Relaxed structures: I4/mmm CaO2(001) on F-43m BN(100)

5 cells of CaO2(001) on 8 of BN(100), with [2-10] along [001]; the film is strained by −1.3% and −1.3% in the plane and +1.5% along its normal. The learned potential PET-MAD placed the film on the substrate, for up to three pairs of terminations. DFT then relaxed up to 6 Å on each side of the interface, with the rest of the substrate held and the rest of the film rigid, and the same atoms of each slab alone.

The interface (64 B, 30 Ca, 64 N and 60 O atoms), relaxed in r2SCAN+rVV10:
218
Lattice="5.1061 5.1061 0 -5.1061 5.1061 0 0 0 48" pbc="T T F"
B -0.003 0.002 6.746
B -2.556 2.555 6.746
B 2.55 2.555 6.746
B -0.002 5.108 6.746
N -0.001 1.27 7.13
N -2.554 3.823 7.13
N -0.001 3.839 7.127
N 2.552 3.823 7.13
N -2.554 6.392 7.127
N -0.001 6.376 7.13
N 2.552 6.392 7.127
N -0.001 8.945 7.127
B -1.276 1.277 8.035
B 1.276 1.277 8.034
B -3.829 3.83 8.035
B -1.277 3.83 8.034
B 1.278 3.831 8.035
B 3.829 3.83 8.034
B -1.276 6.383 8.035
B 1.276 6.383 8.034
N -1.264 2.553 8.942
N 1.264 2.553 8.941
N -3.817 5.106 8.942
N -1.289 5.106 8.941
N 1.289 5.106 8.942
N 3.817 5.106 8.941
N -1.264 7.659 8.942
N 1.264 7.659 8.941
B 0 0 9.848
B -2.553 2.553 9.848
B 0.001 2.554 9.849
B 2.553 2.553 9.848
B -2.552 5.107 9.849
B 0 5.106 9.848
B 2.554 5.107 9.849
B 0.001 7.66 9.849
N 0 1.276 10.738
N -2.553 3.83 10.738
N 0 3.83 10.738
N 2.553 3.83 10.738
N -2.553 6.383 10.738
N 0 6.383 10.738
N 2.553 6.383 10.738
N 0 8.936 10.738
B -1.276 1.276 11.641
B 1.276 1.276 11.641
B -3.83 3.83 11.641
B -1.277 3.83 11.641
B 1.277 3.83 11.641
B 3.83 3.83 11.641
B -1.276 6.383 11.641
B 1.276 6.383 11.641
N -1.277 2.553 12.543
N 1.277 2.553 12.543
N -3.83 5.106 12.543
N -1.277 5.106 12.543
N 1.277 5.106 12.543
N 3.83 5.106 12.543
N -1.276 7.659 12.543
N 1.276 7.659 12.543
B 0 0 13.446
B -2.553 2.553 13.446
B 0 2.553 13.446
B 2.553 2.553 13.446
B -2.553 5.106 13.446
B 0 5.106 13.446
B 2.553 5.106 13.446
B 0 7.659 13.446
N 0 1.276 14.349
N -2.553 3.83 14.349
N 0 3.83 14.349
N 2.553 3.83 14.349
N -2.553 6.383 14.349
N 0 6.383 14.349
N 2.553 6.383 14.349
N 0 8.936 14.349
B -1.276 1.276 15.251
B 1.276 1.276 15.251
B -3.83 3.83 15.251
B -1.277 3.83 15.251
B 1.277 3.83 15.251
B 3.83 3.83 15.251
B -1.276 6.383 15.251
B 1.276 6.383 15.251
N -1.277 2.553 16.154
N 1.277 2.553 16.154
N -3.83 5.106 16.154
N -1.277 5.106 16.154
N 1.277 5.106 16.154
N 3.83 5.106 16.154
N -1.276 7.659 16.154
N 1.276 7.659 16.154
B 2.556 7.648 17.044
B -0.003 10.204 17.046
B -0.003 2.561 17.055
B 2.556 2.562 17.062
B -2.546 5.112 17.058
B -0.005 5.115 17.066
B 2.556 5.101 17.073
B -0.005 7.65 17.073
N -0.004 1.263 17.922
N -2.544 3.807 17.923
N 2.559 6.386 17.948
N 2.555 3.81 17.979
N -0.011 3.864 17.96
N -2.548 6.421 17.96
N -0.008 6.366 17.989
N -0.002 8.932 17.95
B 1.256 1.289 18.843
B 1.297 8.905 18.832
B -1.263 1.263 18.863
B -1.3 3.839 18.889
B 1.259 3.848 18.909
B 1.295 6.366 18.907
B -1.255 8.933 18.923
B -1.282 6.412 18.955
N -3.729 5.091 19.624
N 1.103 2.544 19.708
N -1.151 2.554 19.714
N 3.816 5.126 19.727
N 1.29 7.655 19.715
N -1.512 5.099 19.755
N 1.339 5.102 19.804
N -1.177 7.675 19.881
B 2.583 5.08 20.528
B 0.116 7.779 20.581
B -0.012 2.522 20.683
B -2.706 5.136 20.667
O 2.94 4.942 21.865
O -2.93 5.357 21.913
O 0.551 8.066 21.877
O 0.067 2.44 21.973
Ca -2.359 7.464 22.58
O 2.081 4.709 23.043
O -0.233 8.52 23.06
O -0.779 5.659 23.206
Ca -0.631 0.739 23.436
Ca 1.166 6.782 23.841
Ca 0.18 3.558 23.955
Ca -2.639 4.727 24.039
O 1.325 1.576 24.308
O -1.863 2.535 24.274
O -0.528 5.576 24.665
O 0.356 3.657 26.292
O -2.861 4.527 26.297
O 4.363 5.527 26.266
O 1.321 6.633 26.287
O -1.68 7.752 26.28
Ca 1.344 1.571 26.662
Ca -1.732 2.519 26.743
Ca -0.747 5.663 27.053
Ca 2.347 4.602 27.267
Ca 0.287 8.708 27.298
O 0.292 3.6 27.776
O -2.772 4.621 27.776
O 4.377 5.642 27.776
O 1.313 6.663 27.776
O -1.75 7.684 27.776
O 1.312 1.558 29.634
O -1.752 2.579 29.634
O 2.333 4.621 29.634
O -0.731 5.642 29.634
O 0.291 8.706 29.634
Ca 0.292 3.601 30.388
Ca -2.772 4.622 30.388
Ca 4.377 5.643 30.388
Ca 1.313 6.664 30.388
Ca -1.751 7.686 30.388
O 1.313 1.557 31.143
O -1.75 2.578 31.143
O 2.334 4.621 31.143
O -0.729 5.642 31.143
O 0.292 8.706 31.143
O 0.291 3.6 33.001
O -2.773 4.621 33.001
O 4.375 5.642 33.001
O 1.312 6.664 33.001
O -1.752 7.685 33.001
Ca 1.313 1.558 33.754
Ca -1.751 2.579 33.754
Ca 2.334 4.622 33.754
Ca -0.73 5.643 33.754
Ca 0.292 8.707 33.754
O 0.292 3.6 34.509
O -2.772 4.621 34.509
O 4.377 5.642 34.509
O 1.313 6.663 34.509
O -1.75 7.684 34.509
O 1.312 1.558 36.367
O -1.752 2.579 36.367
O 2.333 4.621 36.367
O -0.731 5.642 36.367
O 0.291 8.706 36.367
Ca 0.287 3.603 37.103
Ca -2.776 4.624 37.103
Ca 4.372 5.645 37.103
Ca 1.309 6.666 37.103
Ca -1.755 7.687 37.103
O 1.308 1.562 37.869
O -1.755 2.584 37.869
O 2.33 4.626 37.869
O -0.734 5.647 37.869
O 0.287 8.711 37.869
O 0.29 3.594 39.76
O -2.774 4.615 39.76
O 4.375 5.636 39.76
O 1.311 6.657 39.76
O -1.753 7.679 39.76
Ca 1.312 1.552 40.453
Ca -1.752 2.574 40.453
Ca 2.333 4.616 40.453
Ca -0.731 5.637 40.453
Ca 0.291 8.701 40.453
O 0.293 3.592 41.271
O -2.771 4.614 41.271
O 4.378 5.635 41.271
O 1.314 6.656 41.271
O -1.749 7.677 41.271

The strained slab of I4/mmm CaO2(001) alone (30 Ca and 60 O atoms), relaxed in r2SCAN+rVV10:
90
Lattice="5.1061 5.1061 0 -5.1061 5.1061 0 0 0 32" pbc="T T F"
O 1.263 1.566 6.829
O -1.801 2.587 6.829
O 2.284 4.63 6.83
O -0.78 5.651 6.83
O 0.242 8.715 6.83
Ca 0.241 3.608 7.635
Ca -2.823 4.629 7.636
Ca 4.326 5.65 7.635
Ca 1.262 6.672 7.636
Ca -1.801 7.693 7.636
O 1.262 1.565 8.336
O -1.801 2.586 8.336
O 2.283 4.629 8.337
O -0.78 5.65 8.337
O 0.241 8.714 8.337
O 0.24 3.615 10.21
O -2.824 4.637 10.211
O 4.325 5.658 10.21
O 1.262 6.68 10.21
O -1.802 7.701 10.211
Ca 1.262 1.571 10.946
Ca -1.801 2.592 10.945
Ca 2.283 4.635 10.944
Ca -0.78 5.656 10.943
Ca 0.241 8.72 10.946
O 0.242 3.611 11.706
O -2.822 4.632 11.706
O 4.327 5.653 11.706
O 1.263 6.675 11.706
O -1.801 7.696 11.706
O 1.261 1.569 13.563
O -1.802 2.59 13.563
O 2.283 4.633 13.563
O -0.781 5.654 13.563
O 0.24 8.717 13.563
Ca 0.241 3.612 14.317
Ca -2.822 4.633 14.317
Ca 4.326 5.654 14.317
Ca 1.262 6.676 14.317
Ca -1.801 7.697 14.317
O 1.263 1.568 15.072
O -1.801 2.59 15.072
O 2.284 4.632 15.072
O -0.78 5.653 15.072
O 0.242 8.717 15.072
O 0.24 3.611 16.93
O -2.824 4.633 16.93
O 4.325 5.654 16.93
O 1.261 6.675 16.93
O -1.802 7.696 16.93
Ca 1.262 1.57 17.684
Ca -1.801 2.591 17.684
Ca 2.284 4.633 17.684
Ca -0.78 5.654 17.684
Ca 0.241 8.718 17.684
O 0.242 3.611 18.439
O -2.822 4.632 18.439
O 4.327 5.653 18.439
O 1.263 6.675 18.439
O -1.801 7.696 18.439
O 1.261 1.569 20.296
O -1.802 2.59 20.296
O 2.283 4.633 20.296
O -0.781 5.654 20.296
O 0.24 8.717 20.296
Ca 0.237 3.614 21.032
Ca -2.827 4.635 21.032
Ca 4.322 5.656 21.032
Ca 1.258 6.678 21.032
Ca -1.806 7.699 21.032
O 1.258 1.574 21.798
O -1.806 2.595 21.798
O 2.279 4.637 21.798
O -0.785 5.659 21.798
O 0.237 8.722 21.798
O 0.239 3.605 23.689
O -2.824 4.626 23.689
O 4.324 5.647 23.689
O 1.261 6.668 23.689
O -1.803 7.69 23.689
Ca 1.261 1.564 24.383
Ca -1.802 2.585 24.383
Ca 2.283 4.627 24.383
Ca -0.781 5.648 24.383
Ca 0.24 8.712 24.383
O 0.243 3.603 25.201
O -2.821 4.625 25.201
O 4.327 5.646 25.201
O 1.264 6.667 25.201
O -1.8 7.688 25.201
